Relaxed surfaces of Mg3GaN (Pm-3m)

Miller indices refer to the conventional cell with roughly a = 4.3 Å. A slab's termination, or an adsorbate's site, needn't be the most stable one. Unless it was free, the lattice is the bulk crystal's, which may come from another functional.

A (100) slab (4 Ga, 12 Mg and 4 N atoms), relaxed in PBEsol with the first 10 atoms held:
20
Lattice="4.2605 0 0 0 4.2605 0 0 0 29.2316" pbc="T T F"
Ga 0 0 11.42
Mg 2.13 2.13 11.42
Mg 2.13 0 13.551
Mg 0 2.13 13.551
N 2.13 2.13 13.551
Ga 0 0 15.681
Mg 2.13 2.13 15.681
Mg 2.13 0 17.811
Mg 0 2.13 17.811
N 2.13 2.13 17.811
Mg 2.13 2.13 7.128
Ga 0 0 7.18
Mg 2.13 0 9.31
Mg 0 2.13 9.31
N 2.13 2.13 9.271
Mg 2.13 2.13 19.933
Ga 0 0 19.989
Mg 2.13 0 22.031
Mg 0 2.13 22.031
N 2.13 2.13 22.09

A (310) slab (16 Ga, 48 Mg and 16 N atoms), relaxed in PBEsol:
80
Lattice="8.5209 0 0 0 13.4728 0 0 0 25.0982" pbc="T T F"
Mg 2.13 10.775 7.228
Mg 2.13 4.605 7.377
N 2.13 2.605 7.832
Mg 4.343 2.689 7.822
Mg 8.438 2.689 7.822
Ga 4.356 9.232 7.836
Ga 8.425 9.232 7.836
N 6.391 2.465 7.947
Mg 2.13 0.632 8.516
Mg 6.391 7.349 8.517
Mg 2.13 7.49 8.506
Mg 6.391 0.596 8.66
Ga 0.013 5.504 8.947
Ga 4.247 5.504 8.947
N 2.13 12.021 8.917
Mg 4.286 12.029 9.16
Mg 8.495 12.029 9.16
N 6.391 12.107 9.257
Mg 6.391 3.508 9.707
Mg 6.391 10.082 9.745
Mg 2.13 3.196 9.897
Mg 2.13 10.117 10.018
Ga 0.039 1.253 10.505
Ga 4.221 1.253 10.505
N 2.13 8.07 10.57
Mg 4.264 8.068 10.566
N 6.391 8.092 10.562
Mg 8.518 8.068 10.566
Mg 2.13 6.027 11.124
Mg 6.391 6.085 11.204
Mg 2.13 12.827 11.229
Mg 6.391 12.731 11.272
N 2.13 4.037 11.825
Mg 4.263 4.016 11.816
Mg 8.519 4.016 11.816
N 6.391 4.057 11.771
Ga 0.02 10.795 11.853
Ga 4.241 10.795 11.853
Mg 6.391 2.003 12.425
Mg 6.391 8.857 12.505
Mg 2.13 8.657 12.593
Mg 2.13 2.039 12.674
Ga 4.28 6.72 13.245
Ga 8.501 6.72 13.245
Mg 0.002 0.026 13.282
Mg 4.258 0.026 13.282
N 6.391 0.005 13.273
N 2.13 13.457 13.327
Mg 2.13 4.783 13.826
Mg 6.391 4.688 13.87
Mg 2.13 11.429 13.894
Mg 6.391 11.487 13.974
Mg 0.003 9.446 14.533
N 2.13 9.423 14.536
Mg 4.257 9.446 14.533
N 6.391 9.444 14.528
Ga 4.3 2.789 14.593
Ga 8.482 2.789 14.593
Mg 6.391 7.397 15.081
Mg 6.391 0.846 15.202
Mg 2.13 0.534 15.391
Mg 2.13 7.433 15.353
N 2.13 5.407 15.841
Mg 0.026 5.486 15.938
Mg 4.235 5.486 15.938
N 6.391 5.494 16.181
Ga 4.274 12.01 16.151
Ga 8.508 12.01 16.151
Mg 2.13 3.445 16.439
Mg 6.391 3.41 16.582
Mg 6.391 10.025 16.592
Mg 2.13 10.165 16.581
N 2.13 1.577 17.151
Mg 0.083 1.353 17.276
Mg 4.177 1.353 17.276
N 6.391 1.437 17.267
Ga 0.096 8.282 17.262
Ga 4.165 8.282 17.262
Mg 6.391 12.91 17.721
Mg 6.391 6.739 17.87

A (210) slab (6 Ga, 18 Mg and 6 N atoms), relaxed in PBEsol with the first 10 atoms held:
30
Lattice="4.2605 0 0 0 9.5267 0 0 0 24.7993" pbc="T T F"
Mg 2.13 0 10.971
Mg 0 4.763 10.971
N 2.13 4.763 10.971
Mg 2.13 2.858 11.923
Ga 0 7.621 11.923
Mg 0 0.953 12.876
N 2.13 0.953 12.876
Mg 2.13 5.716 12.876
Ga 0 3.811 13.829
Mg 2.13 8.574 13.829
Mg 0 2.984 7.098
N 2.13 2.785 7.26
Mg 2.13 7.272 7.313
Mg 2.13 1.033 8.231
Ga 0 5.776 8.165
N 2.13 8.593 8.947
Mg 2.13 3.95 8.955
Mg 0 8.562 9.118
Ga 0 1.866 10.049
Mg 2.13 6.701 10.116
Mg 2.13 1.975 14.728
Mg 0 6.679 14.689
N 2.13 6.672 14.754
Mg 2.13 4.795 15.814
Ga 0 9.391 16.109
N 2.13 2.872 16.62
Mg 0 2.983 16.675
Mg 2.13 7.636 16.669
Mg 2.13 1.042 17.484
Ga 0 6.022 17.542

A (221) slab (16 Ga, 48 Mg and 16 N atoms), relaxed in PBEsol:
80
Lattice="6.0252 0 0 0 18.0756 0 0 0 25.6812" pbc="T T F"
Mg 1.666 1.485 7.532
Mg 4.754 10.391 7.612
Ga 5.838 7.833 7.806
Ga 2.801 16.954 7.757
Mg 2.885 8.132 7.879
Mg 5.873 17.229 8.022
Mg 1.405 5.519 8.529
Mg 4.44 14.463 8.53
Mg 4.454 5.537 8.608
N 0.01 1.079 8.677
N 3.052 9.993 8.721
Mg 1.474 14.502 8.665
Ga 2.952 3.214 9.173
Ga 5.999 12.228 9.188
N 1.391 16.493 9.257
Mg 5.964 2.992 9.36
Mg 2.963 11.949 9.387
Mg 1.24 9.639 9.733
Mg 4.313 0.736 9.836
N 5.983 5 9.966
N 3.022 13.981 9.985
Mg 1.34 0.397 10.173
Mg 4.29 9.429 10.291
Ga 2.989 6.945 10.627
Ga 6.023 15.994 10.645
Mg 6 7.031 10.718
Mg 2.972 16.076 10.655
N 3.02 0.034 11.413
Mg 1.476 4.501 11.412
Mg 4.507 4.484 11.418
N 0.004 9.073 11.428
Mg 4.515 13.535 11.417
Mg 1.539 13.512 11.468
Mg 2.999 2.027 12.122
Mg 0.001 11.063 12.113
Ga 6.015 1.997 12.206
Ga 3.014 11.06 12.231
Mg 1.664 8.572 12.652
Mg 4.638 17.595 12.686
N 2.996 4.031 12.836
N 6.009 13.04 12.845
Mg 4.677 8.499 13.029
Mg 1.626 17.552 12.995
Ga 0.001 6.011 13.451
Ga 3.002 15.074 13.475
Mg 3.014 6.009 13.568
Mg 6.012 15.044 13.559
Mg 4.552 3.56 14.213
Mg 1.502 3.536 14.265
N 3.017 7.998 14.253
Mg 1.495 12.588 14.263
Mg 4.489 12.57 14.269
N 0.007 17.037 14.268
Mg 5.985 0.995 15.026
Ga 3.01 1.078 15.036
Mg 2.987 10.04 14.963
Ga 6.001 10.126 15.054
Mg 1.278 7.642 15.39
Mg 4.353 16.674 15.508
N 0.01 3.09 15.696
N 2.97 12.071 15.715
Mg 1.3 16.336 15.846
Mg 4.253 7.433 15.948
Mg 5.976 5.122 16.294
Mg 2.951 14.08 16.322
N 4.403 0.578 16.424
Ga 2.986 4.844 16.494
Ga 5.964 13.857 16.508
Mg 4.487 2.57 17.016
N 0.039 7.079 16.96
N 3.022 15.993 17.004
Mg 1.441 11.534 17.074
Mg 1.427 2.608 17.151
Mg 4.418 11.552 17.153
Mg 2.861 17.918 17.659
Mg 5.897 8.94 17.802
Ga 5.813 0.118 17.925
Ga 2.826 9.238 17.875
Mg 1.742 6.681 18.069
Mg 4.679 15.586 18.149
